Relaxed crystal structures

MnV2O7 (C2/c), relaxed in r2SCAN+U:
{"group": "C2/c", "cell": {"a": 16.512, "b": 4.6, "c": 5.262, "beta": 90.73}, "sites": [["Mn", "4c", 0.25, 0.25, 0], ["V", "8f", 0.4018, 0.2747, 0.7596], ["O", "8f", 0.2909, 0.5727, 0.2015], ["O", "8f", 0.3533, 0.9259, 0.4999], ["O", "8f", 0.4264, 0.5676, 0.9248], ["O", "4e", 0, 0.3932, 0.25]]}
